Relaxed crystal structures

V3Fe4Ga (R-3m), relaxed in OFR2:
{"group": "R-3m", "cell": {"a": 4.019, "c": 19.675}, "sites": [["V", "3a", 0, 0, 0], ["V", "6c", 0, 0, 0.2478], ["Fe", "6c", 0, 0, 0.1212], ["Fe", "6c", 0, 0, 0.372], ["Ga", "3b", 0, 0, 0.5]]}
